Relaxed structures from a DFT study of these cases:
- tricarbonyl(trimethylenemethane)ruthenium adsorbed on a full inhibitor layer of butylphosphonic acid (bound by BuPO3H2 → PC4H10O3* + ½ H2; 5.4 per nm²) on bare Cu(111)
- the reaction Ru(tmm)(CO)3 → Ru(tmm)(CO)2* + CO* (Ru(tmm)(CO)3 = tricarbonyl(trimethylenemethane)ruthenium) at a full inhibitor layer of butylphosphonic acid (bound by BuPO3H2 → PC4H10O3* + ½ H2; 5.4 per nm²) on bare Cu(111)
- the reaction Ru(tmm)(CO)3 → Ru(CO)3* + tmm* (Ru(tmm)(CO)3 = tricarbonyl(trimethylenemethane)ruthenium) at a full inhibitor layer of butylphosphonic acid (bound by BuPO3H2 → PC4H10O3* + ½ H2; 5.4 per nm²) on bare Cu(111)
- the reaction [C4H10O3P]* + Ru(tmm)(CO)3 → [C4H10O3P]Ru(tmm)(CO)2* + CO (Ru(tmm)(CO)3 = tricarbonyl(trimethylenemethane)ruthenium) at a full inhibitor layer of butylphosphonic acid (bound by BuPO3H2 → PC4H10O3* + ½ H2; 5.4 per nm²) on bare Cu(111)
- tricarbonyl(trimethylenemethane)ruthenium adsorbed on a full inhibitor layer of butylphosphonic acid (bound by BuPO3H2 → PC4H10O3* + ½ H2; 5.4 per nm²), less one molecule per cell, on bare Cu(111)
- the reaction [C4H10O3P]* + Ru(tmm)(CO)3 → [C4H10O3P]Ru(tmm)(CO)2* + CO (Ru(tmm)(CO)3 = tricarbonyl(trimethylenemethane)ruthenium) at a full inhibitor layer of butylphosphonic acid (bound by BuPO3H2 → PC4H10O3* + ½ H2; 5.4 per nm²), less one molecule per cell, on bare Cu(111)

They can include metastable forms and reference structures, such as a clean host or a free molecule. Learned potentials proposed many of the starting structures, and made any amorphous part.

A slab (C35Cu108H76O24P7Ru), relaxed in r2SCAN+rVV10 with the first 54 atoms held:
251
Lattice="13.0813 0 0 -6.5407 11.3288 0 0 0 32.5" pbc="T T F"
Cu 2.907 0 6
Cu 7.267 0 6
Cu 11.628 0 6
Cu 0.727 1.259 6
Cu 5.087 1.259 6
Cu 9.448 1.259 6
Cu -1.454 2.518 6
Cu 2.907 2.518 6
Cu 7.267 2.518 6
Cu 0.727 3.776 6
Cu 5.087 3.776 6
Cu 9.448 3.776 6
Cu -1.454 5.035 6
Cu 2.907 5.035 6
Cu 7.267 5.035 6
Cu -3.634 6.294 6
Cu 0.727 6.294 6
Cu 5.087 6.294 6
Cu -1.454 7.553 6
Cu 2.907 7.553 6
Cu 7.267 7.553 6
Cu -3.634 8.811 6
Cu 0.727 8.811 6
Cu 5.087 8.811 6
Cu -5.814 10.07 6
Cu -1.453 10.07 6
Cu 2.907 10.07 6
Cu 1.454 0 8.056
Cu 5.814 0 8.056
Cu 10.174 0 8.056
Cu -0.727 1.259 8.056
Cu 3.634 1.259 8.056
Cu 7.994 1.259 8.056
Cu 1.454 2.518 8.056
Cu 5.814 2.518 8.056
Cu 10.174 2.518 8.056
Cu -0.727 3.776 8.056
Cu 3.634 3.776 8.056
Cu 7.994 3.776 8.056
Cu -2.907 5.035 8.056
Cu 1.454 5.035 8.056
Cu 5.814 5.035 8.056
Cu -0.727 6.294 8.056
Cu 3.634 6.294 8.056
Cu 7.994 6.294 8.056
Cu -2.907 7.553 8.056
Cu 1.454 7.553 8.056
Cu 5.814 7.553 8.056
Cu -5.087 8.811 8.056
Cu -0.727 8.811 8.056
Cu 3.634 8.811 8.056
Cu -2.907 10.07 8.056
Cu 1.454 10.07 8.056
Cu 5.814 10.07 8.056
Cu 6.503 1.244 10.127
Cu 10.896 1.233 10.086
Cu 0.002 2.496 10.113
Cu 4.343 2.484 10.149
Cu 8.695 2.496 10.088
Cu 2.178 3.74 10.086
Cu 6.523 3.732 10.088
Cu 10.887 3.765 10.066
Cu 0.002 5.028 10.082
Cu 4.355 5.007 10.073
Cu 8.704 5.004 10.09
Cu -2.175 6.287 10.06
Cu 2.189 6.304 10.076
Cu 6.537 6.275 10.063
Cu 8.701 7.543 10.06
Cu 0.011 7.554 10.121
Cu 4.366 7.566 10.111
Cu -2.179 8.81 10.091
Cu 2.178 8.796 10.118
Cu 6.537 8.792 10.125
Cu -0.021 10.043 10.119
Cu -4.392 10.079 10.124
Cu 2.17 11.303 10.1
Cu 2.183 1.241 10.177
Cu 4.355 10.058 10.167
Cu -2.202 11.298 10.173
Cu 6.521 11.317 10.168
Cu 2.911 5.051 12.024
Cu 5.097 6.273 12.044
Cu 9.462 6.265 12.042
Cu -3.635 8.752 12.038
Cu 9.391 1.215 12.066
Cu -1.459 2.543 12.052
Cu 5.057 3.749 12.11
Cu 0.7 3.781 12.096
Cu 9.426 3.802 12.099
Cu -1.457 5.028 12.094
Cu 7.275 4.985 12.066
Cu 0.735 6.315 12.093
Cu -1.447 7.507 12.096
Cu 7.305 7.458 12.111
Cu 0.701 11.301 12.085
Cu 11.584 0.008 12.219
Cu 5.042 1.213 12.21
Cu 0.7 1.271 12.188
Cu 2.897 2.533 12.22
Cu 7.259 2.459 12.163
Cu 2.976 7.526 12.159
Cu 0.752 8.772 12.2
Cu 5.11 8.797 12.207
Cu -1.451 9.982 12.207
Cu 7.248 10.013 12.189
Cu 2.872 10.06 12.166
Cu -3.685 11.248 12.246
O 10.069 2.419 13.649
O 5.877 4.55 13.764
O 1.575 5.077 13.764
O 6.165 9.271 14.034
O 1.872 9.394 13.963
O 7.158 6.973 14.105
O 4.85 1.12 14.176
O 0.823 1.513 14.196
O 7.376 2.576 14.241
O 3.196 3.245 14.245
O 3.595 7.634 14.227
O -1.305 9.936 14.195
O 11.17 0.277 14.269
O -4.217 10.854 14.306
C -1.618 6.492 14.383
H -3.788 6.617 14.397
H -2.507 4.512 14.52
C -1.601 5.088 14.647
C -2.866 7.146 14.578
H -2.877 8.226 14.564
H 7.214 1.178 14.74
H -0.661 4.563 14.663
P 10.715 1.636 14.805
H -0.286 2.115 14.83
P 6.731 3.827 14.809
P 2.485 4.454 14.841
H 3.598 6.374 14.845
H 0.45 6.658 14.798
C -0.476 7.205 14.848
H -0.456 8.283 14.789
H 7.646 5.731 14.855
P 6.852 8.233 14.919
P -1.059 11.264 14.889
O 7.036 0.21 14.984
P 2.81 8.736 14.976
H -4.528 9.587 14.959
H 4.182 10.467 15.031
P 1.646 0.616 15.135
H 3.125 2.114 15.228
O 7.881 4.822 15.241
O -1.137 2.427 15.338
O 3.512 5.488 15.384
O -4.902 8.811 15.507
O 3.751 9.772 15.653
O 2.7 1.471 15.897
H 4.981 2.825 16
H 8.901 0.756 16.054
H 0.874 3.218 16.082
H 5.214 7.029 16.115
H 1.58 7.08 16.103
H 6.412 10.687 16.12
C 9.646 1.534 16.234
H 9.115 2.49 16.274
C 5.773 3.518 16.289
C 1.498 4.082 16.292
H 0.806 4.923 16.376
C 5.978 7.749 16.408
C 1.974 8.042 16.412
C 0.604 0.076 16.493
H 5.287 4.474 16.505
Ru -1.861 6.431 16.474
H 1.112 8.686 16.599
H -2.575 10.661 16.615
C -1.605 11.162 16.606
H 0.037 0.981 16.735
H 5.46 8.633 16.787
H 4.74 0.858 16.927
H 7.344 6.23 17.133
H 6.914 2.009 17.344
C 10.045 5.229 17.354
H -0.586 9.427 17.401
H 10.925 0.325 17.488
C 10.401 1.284 17.543
C 6.549 3.029 17.509
H 3.159 3.307 17.451
C 6.895 7.164 17.485
H 3.69 7.296 17.513
C -2.544 7.842 17.53
H 0.355 10.904 17.48
C 2.25 3.888 17.611
H -4.744 9.961 17.557
C -0.657 10.502 17.602
H 11.165 2.056 17.675
H 7.43 3.655 17.654
C 2.756 7.819 17.712
H 7.719 7.853 17.674
C -5.22 10.919 17.75
C -0.557 6.128 17.822
H 2.119 0.291 18.016
O 9.496 4.468 18.013
H 2.565 4.86 18.001
H 1.126 2.18 18.22
H 2.155 7.121 18.299
O -3.085 8.528 18.273
H 3.884 9.59 18.254
H 2.158 9.74 18.447
H 8.723 0.502 18.637
H 4.834 2.411 18.648
C 1.381 3.159 18.631
H 5.316 6.239 18.629
C 2.994 9.048 18.583
C 9.473 1.291 18.749
O 0.126 6.114 18.747
H 6.091 10.099 18.656
H 8.924 2.232 18.767
C 5.697 3.073 18.775
H 0.434 3.69 18.758
C 6.163 6.915 18.796
H 5.278 4.079 18.887
C -6.181 10.789 18.925
C -1.135 10.726 19.035
H -0.12 0.428 19.107
H 5.734 7.859 19.146
H -2.176 10.411 19.121
H 5.408 0.469 19.238
H 7.529 5.404 19.518
H 2.959 2.374 19.898
C 7.085 6.34 19.86
H -0.246 8.93 19.867
H 6.88 1.694 19.976
C 6.455 2.697 20.042
C 2.057 2.985 19.983
H -5.019 9.336 20.036
H 10.784 0.184 20.079
C 10.221 1.12 20.062
H 7.906 7.028 20.078
C 3.101 8.674 20.056
C -0.29 10.004 20.072
H 0.737 10.377 20.08
H 10.934 1.936 20.211
H 7.281 3.386 20.227
H 3.9 7.949 20.227
C -5.491 10.308 20.192
H 2.35 3.951 20.404
H 2.171 8.217 20.403
H -4.708 11.007 20.497
H 1.393 2.497 20.7
H 3.298 9.543 20.685
H 6.555 6.141 20.793
H 9.537 1.116 20.914
H 5.797 2.725 20.914
H 6.886 10.212 21.021
H -0.696 10.134 21.078

A slab (C34Cu108H76O23P7Ru), relaxed in r2SCAN+rVV10 with the first 54 atoms held:
249
Lattice="13.0813 0 0 -6.5407 11.3288 0 0 0 32.5" pbc="T T F"
Cu 2.907 0 6
Cu 7.267 0 6
Cu 11.628 0 6
Cu 0.727 1.259 6
Cu 5.087 1.259 6
Cu 9.448 1.259 6
Cu -1.454 2.518 6
Cu 2.907 2.518 6
Cu 7.267 2.518 6
Cu 0.727 3.776 6
Cu 5.087 3.776 6
Cu 9.448 3.776 6
Cu -1.454 5.035 6
Cu 2.907 5.035 6
Cu 7.267 5.035 6
Cu -3.634 6.294 6
Cu 0.727 6.294 6
Cu 5.087 6.294 6
Cu -1.454 7.553 6
Cu 2.907 7.553 6
Cu 7.267 7.553 6
Cu -3.634 8.811 6
Cu 0.727 8.811 6
Cu 5.087 8.811 6
Cu -5.814 10.07 6
Cu -1.453 10.07 6
Cu 2.907 10.07 6
Cu 1.454 0 8.056
Cu 5.814 0 8.056
Cu 10.174 0 8.056
Cu -0.727 1.259 8.056
Cu 3.634 1.259 8.056
Cu 7.994 1.259 8.056
Cu 1.454 2.518 8.056
Cu 5.814 2.518 8.056
Cu 10.174 2.518 8.056
Cu -0.727 3.776 8.056
Cu 3.634 3.776 8.056
Cu 7.994 3.776 8.056
Cu -2.907 5.035 8.056
Cu 1.454 5.035 8.056
Cu 5.814 5.035 8.056
Cu -0.727 6.294 8.056
Cu 3.634 6.294 8.056
Cu 7.994 6.294 8.056
Cu -2.907 7.553 8.056
Cu 1.454 7.553 8.056
Cu 5.814 7.553 8.056
Cu -5.087 8.811 8.056
Cu -0.727 8.811 8.056
Cu 3.634 8.811 8.056
Cu -2.907 10.07 8.056
Cu 1.454 10.07 8.056
Cu 5.814 10.07 8.056
Cu 2.199 8.778 10.038
Cu 4.333 0.022 10.123
Cu 10.897 1.226 10.084
Cu 6.525 1.26 10.142
Cu -0.002 2.504 10.12
Cu 4.322 2.492 10.119
Cu 8.714 2.491 10.105
Cu 6.546 3.766 10.104
Cu 10.893 3.753 10.107
Cu 4.336 5.03 10.079
Cu 8.711 5 10.082
Cu -2.186 6.263 10.089
Cu 2.14 6.273 10.094
Cu 6.53 6.267 10.098
Cu 0.007 7.549 10.064
Cu 4.379 7.523 10.132
Cu -4.36 7.562 10.073
Cu -2.185 8.799 10.069
Cu 6.519 8.816 10.131
Cu 4.359 10.03 10.136
Cu 0.004 10.082 10.062
Cu 2.171 11.294 10.071
Cu 6.548 11.309 10.104
Cu 2.169 1.252 10.189
Cu 2.141 3.734 10.161
Cu -0.013 4.997 10.179
Cu -4.367 10.078 10.151
Cu 5.064 3.77 12.029
Cu -3.644 6.311 12.03
Cu 7.26 7.547 12.049
Cu 0.77 8.864 12.014
Cu -1.42 10.086 12.013
Cu 7.268 0.012 12.142
Cu 0.714 1.234 12.148
Cu 9.459 1.166 12.068
Cu 11.605 2.466 12.086
Cu 9.47 3.701 12.131
Cu 2.855 5.031 12.088
Cu 7.271 5.026 12.141
Cu -1.42 7.519 12.056
Cu 2.882 7.488 12.075
Cu -3.586 8.808 12.115
Cu 2.898 9.975 12.113
Cu 5.045 11.235 12.094
Cu 2.92 0.03 12.243
Cu 5.11 1.269 12.229
Cu 7.252 2.567 12.152
Cu -1.513 4.995 12.189
Cu 5.08 6.209 12.183
Cu 0.68 6.28 12.185
Cu 7.28 10.005 12.191
Cu 2.898 2.555 12.284
Cu 5.056 8.721 12.268
Cu 0.662 3.746 12.35
O 12.317 0.72 13.763
O 8.366 5.816 13.754
O 8.498 0.415 13.883
C 1.496 8.914 13.927
O 7.918 2.881 14.022
C -0.31 7.184 14.015
H -1.021 8.013 14.039
O 10.421 4.398 14.115
O -3.07 8.854 14.059
O 5.413 5.947 14.203
C 1.066 7.546 14.191
O 7.087 9.969 14.247
O 5.38 1.474 14.279
O 3.34 2.999 14.299
O 0.066 3.416 14.302
O 4.675 8.348 14.272
H 2.496 9.136 14.298
H 0.787 9.669 14.261
H -0.676 6.237 14.39
O -3.516 11.309 14.389
P 8.518 1.682 14.743
H 10.312 2.893 14.693
H 1.839 5.55 14.671
H -3.032 7.524 14.688
H 5.371 0.007 14.814
P 9.445 5.398 14.761
H 5.468 4.614 14.852
C 1.941 6.613 14.856
H 7.062 8.63 14.873
P 6.428 11.208 14.863
H 2.952 6.957 14.975
P 5.433 7.252 15.008
P -2.874 10.064 14.976
H 1.884 0.536 15.103
O 10.027 2.013 15.084
P 4.596 2.543 15.054
O -1.333 10.384 15.143
O -2.858 6.673 15.209
O 6.905 7.714 15.3
H 2.278 3.44 15.415
O 5.5 3.764 15.414
O 1 0.714 15.585
H 4.533 10.115 15.739
P 0.18 3.8 15.76
O -0.364 5.191 16.084
O 1.705 3.743 16.181
C 5.245 10.833 16.155
H 11.236 0.433 16.32
H 7.103 0.515 16.252
C 7.72 1.41 16.347
H 7.72 4.758 16.267
C 8.811 4.769 16.327
H 9.128 3.731 16.411
Ru 0.532 6.988 16.434
H -4.481 9.107 16.388
H 7.048 2.264 16.469
H 3.951 6.169 16.539
H 3.155 1.481 16.583
C 4.725 6.934 16.645
C -3.457 9.451 16.561
C 4.158 1.898 16.68
H -2.865 8.533 16.68
H 11.37 2.75 16.777
C 1.223 8.648 16.78
H 4.829 1.063 16.891
H 4.208 7.855 16.94
H -0.243 1.791 16.965
C -0.646 2.797 17.005
O 1.74 9.655 17.011
H 6.347 9.357 17.293
H -2.687 5.731 17.438
H 9.206 0.378 17.522
H 9.375 2.113 17.536
H 6.15 5.549 17.493
C 9.32 5.551 17.543
C 5.88 10.334 17.455
C 8.641 1.307 17.565
H 3.635 3.796 17.581
H 8.844 6.537 17.568
H 6.691 11.012 17.747
C 4.177 2.886 17.849
C 5.693 6.51 17.751
H 6.511 7.232 17.839
C -3.371 10.258 17.846
H -4.027 11.13 17.795
C 1.235 6.473 18.047
H -2.354 10.631 17.992
H 5.209 3.184 18.068
H 6.274 0.014 18.385
C -0.412 3.38 18.404
H 4.086 9.537 18.354
H 0.651 3.605 18.54
H -0.944 4.331 18.506
C 4.884 10.244 18.606
H 4.395 11.215 18.727
H 2.507 1.977 18.833
H 9.606 3.859 18.831
C 7.878 1.397 18.888
H 7.278 2.315 18.883
H 8.009 4.566 18.938
C 9.071 4.815 18.851
H -4.767 8.989 18.874
H 4.177 5.626 18.982
C -3.76 9.393 19.04
C 3.538 2.256 19.083
O 1.712 6.172 19.053
C 4.955 6.384 19.08
H -3.09 8.528 19.083
C 6.982 0.205 19.195
H 4.058 1.321 19.315
H 4.429 7.323 19.285
H 1.028 10.624 19.331
H -0.298 1.48 19.391
H 11.172 2.166 19.369
C -0.85 2.42 19.502
H 8.603 1.518 19.701
H 6.082 8.901 19.819
C 5.547 9.848 19.917
H -2.495 5.859 19.994
H 6.405 0.376 20.107
H 2.964 4.067 20.134
H 6.321 5.059 20.125
C 9.52 5.621 20.061
H 8.978 6.567 20.125
H 6.274 10.602 20.229
C 3.539 3.155 20.309
C 5.856 6.039 20.255
H -4.369 11.023 20.336
H 6.661 6.769 20.37
C -3.717 10.146 20.361
H 4.556 3.45 20.58
H -2.705 10.495 20.58
H 4.817 9.735 20.72
C -0.623 2.988 20.896
H 0.432 3.232 21.047
H -1.196 3.906 21.042
H 9.355 5.078 20.993
H 3.102 2.645 21.17
H 5.292 6.014 21.189
H -4.04 9.514 21.191
H -0.919 2.28 21.673
